Relaxed point defects in Hf2Ni3 (Cmcm)

Each is one defect in a periodic cell, named by the atoms that it adds and removes. Nearby atoms may have rearranged, and its site needn't be the most stable one. Unless it was free, the lattice is the bulk crystal's, which may come from another functional.

One interstitial N atom (Hf8NNi12), relaxed in r2SCAN with the lattice free:
21
Lattice="-0.0123 -9.2368 0.006 -0.0186 -13.8517 -4.5422 7.0272 -2.2998 0.0019" pbc="T T T"
Ni 6.998 -21.654 -3.582
Hf 5.413 -19.544 -3.377
Ni 2.827 -19.442 -3.419
Hf 1.562 -17.24 -3.391
Ni 4.182 -17.159 -3.399
Ni 7 -17.199 -3.422
Ni 2.815 -14.866 -3.413
Hf 5.45 -14.925 -3.373
Hf 1.507 -12.637 -3.387
Ni 4.106 -12.508 -3.417
N 7.004 -13.843 -2.265
Hf 1.53 -10.46 -1.159
Hf 1.567 -5.842 -1.155
Ni 2.874 -12.877 -1.115
Hf 5.473 -12.749 -1.145
Ni 4.165 -10.52 -1.119
Ni 7.008 -10.487 -1.108
Ni 2.798 -8.226 -1.133
Hf 5.418 -8.145 -1.141
Ni 4.153 -5.944 -1.113
Ni 7.01 -6.032 -0.949
